Relaxed surfaces of Ag2SiS3 (C2/m)

Miller indices refer to the conventional cell with roughly a = 6.8 Å, b = 11.8 Å, c = 6.5 Å, beta = 90.5°. A slab's termination, or an adsorbate's site, needn't be the most stable one. Unless it was free, the lattice is the bulk crystal's, which may come from another functional.

A (11-1) slab (20 Ag, 30 S and 10 Si atoms), relaxed in r2SCAN+rVV10 with the first 24 atoms held:
60
Lattice="6.694 0 0 -3.2503 8.488 0 0 0 36.5736" pbc="T T F"
Si -1.183 7.752 13.941
S 5.351 2.314 14.062
Ag 2.345 5.401 14.448
S -0.14 6.217 14.875
S 2.213 1.074 15.2
Ag -1.494 4.243 15.785
Ag -0.047 1.596 16.259
S 2.94 4.764 16.843
S 2.042 8.109 17.169
Ag 2.808 0.437 17.596
S -0.198 3.525 17.982
Si 3.085 6.575 18.103
Si 1.798 3.827 18.471
S -1.613 6.876 18.592
Ag 5.325 1.476 18.977
S 2.841 2.292 19.405
S 1.943 5.637 19.73
Ag 1.487 0.318 20.314
Ag -0.317 6.159 20.789
S 5.921 0.839 21.373
S 5.023 4.184 21.699
Ag 2.539 5 22.126
S -0.468 8.088 22.512
Si -0.628 2.65 22.632
S -0.747 7.026 7.732
S 0.776 3.867 7.947
S 4.238 2.697 8.411
Ag 4.147 0.297 8.667
Si 0.417 5.755 8.912
Ag 1.327 0.024 9.197
Si -0.645 3.102 9.355
S 2.278 6.598 9.422
Ag 2.632 2.812 10.231
S 0.246 1.65 10.592
S -0.758 4.929 10.601
Ag 3.54 5.519 11.369
Ag 2.163 8.251 11.386
S 3.106 0.22 12.269
S 2.329 3.578 12.679
Ag -0.255 4.426 13.033
S 3.552 7.336 13.394
Si 3.365 1.966 13.559
Si 1.518 8.436 23.015
S 1.331 3.066 23.18
Ag -1.556 5.976 23.541
S 2.554 6.824 23.894
S 5.028 1.693 24.305
Ag 2.72 2.151 25.187
Ag 1.343 4.883 25.205
S 1.194 0.263 25.982
S -1.053 5.473 25.973
Ag 2.251 7.59 26.343
S 2.605 3.804 27.152
Si -1.166 7.3 27.219
Ag 0.112 1.89 27.376
Si 4.466 4.647 27.662
Ag 3.987 1.616 27.907
S 0.645 7.705 28.163
S 4.107 6.534 28.627
S -1.064 3.376 28.842
